Relaxed crystal structures

ZnNi4O5 (R-3m), relaxed in r2SCAN+U:
{"group": "R-3m", "cell": {"a": 3.007, "c": 38.416}, "sites": [["Zn", "3a", 0, 0, 0], ["Ni", "6c", 0, 0, 0.4069], ["Ni", "6c", 0, 0, 0.1357], ["O", "6c", 0, 0, 0.0457], ["O", "6c", 0, 0, 0.2285], ["O", "3b", 0, 0, 0.5]]}

ZnNi4O5 (R-3m), relaxed in r2SCAN+U:
{"group": "R-3m", "cell": {"a": 2.972, "c": 36.321}, "sites": [["Zn", "3a", 0, 0, 0], ["Ni", "6c", 0, 0, 0.1997], ["Ni", "6c", 0, 0, 0.4008], ["O", "3b", 0, 0, 0.5], ["O", "6c", 0, 0, 0.1006], ["O", "6c", 0, 0, 0.2991]]}

Ni7O6(SeO4) (R-3m), relaxed in r2SCAN+U:
{"group": "R-3m", "cell": {"a": 5.942, "c": 35.015}, "sites": [["Ni", "6c", 0, 0, 0.3005], ["Ni", "18h", 0.1635, 0.8365, 0.035], ["Ni", "18h", 0.5034, 0.4966, 0.1002], ["Se", "6c", 0, 0, 0.1461], ["O", "3a", 0, 0, 0], ["O", "9e", 0.5, 0, 0], ["O", "6c", 0, 0, 0.4038], ["O", "18h", 0.826, 0.174, 0.0677], ["O", "6c", 0, 0, 0.1948], ["O", "18h", 0.1552, 0.8448, 0.1342]]}

ZnNi3O2(SeO3)2 (R-3m), relaxed in r2SCAN+U:
{"group": "R-3m", "cell": {"a": 5.874, "c": 16.897}, "sites": [["Zn", "3a", 0, 0, 0], ["Ni", "9d", 0.5, 0, 0.5], ["Se", "6c", 0, 0, 0.3897], ["O", "6c", 0, 0, 0.1053], ["O", "18h", 0.4893, 0.5107, 0.0968]]}

ZnNi17O18(SeO3)2 (R-3m), relaxed in r2SCAN+U:
{"group": "R-3m", "cell": {"a": 5.88, "c": 45.879}, "sites": [["Zn", "3a", 0, 0, 0], ["Se", "6c", 0, 0, 0.31], ["Ni", "18h", 0.1641, 0.8359, 0.0622], ["Ni", "6c", 0, 0, 0.1148], ["Ni", "18h", 0.4997, 0.5003, 0.1145], ["Ni", "9d", 0.5, 0, 0.5], ["O", "6c", 0, 0, 0.0384], ["O", "18h", 0.5121, 0.4879, 0.0384], ["O", "6c", 0, 0, 0.4208], ["O", "18h", 0.8498, 0.1502, 0.0913], ["O", "6c", 0, 0, 0.1928], ["O", "18h", 0.1511, 0.8489, 0.1382]]}

ZnNi2SeO6 (Cm), relaxed in r2SCAN+U:
{"group": "Cm", "cell": {"a": 4.994, "b": 8.883, "c": 5.395, "beta": 113.04}, "sites": [["Zn", "2a", 0, 0, 0], ["Ni", "4b", 0.0789, 0.1684, 0.4873], ["Se", "2a", 0.5643, 0, 0.4661], ["O", "2a", 0.3597, 0, 0.673], ["O", "2a", 0.8047, 0, 0.277], ["O", "4b", 0.3093, 0.3564, 0.6836], ["O", "4b", 0.3309, 0.145, 0.2596]]}

ZnNi2SeO6 (R-3), relaxed in r2SCAN+U:
{"group": "R-3", "cell": {"a": 5.028, "c": 14.163}, "sites": [["Se", "3a", 0, 0, 0], ["Zn", "3b", 0, 0, 0.5], ["Ni", "6c", 0, 0, 0.3144], ["O", "18f", 0.2855, 0.9681, 0.0714]]}
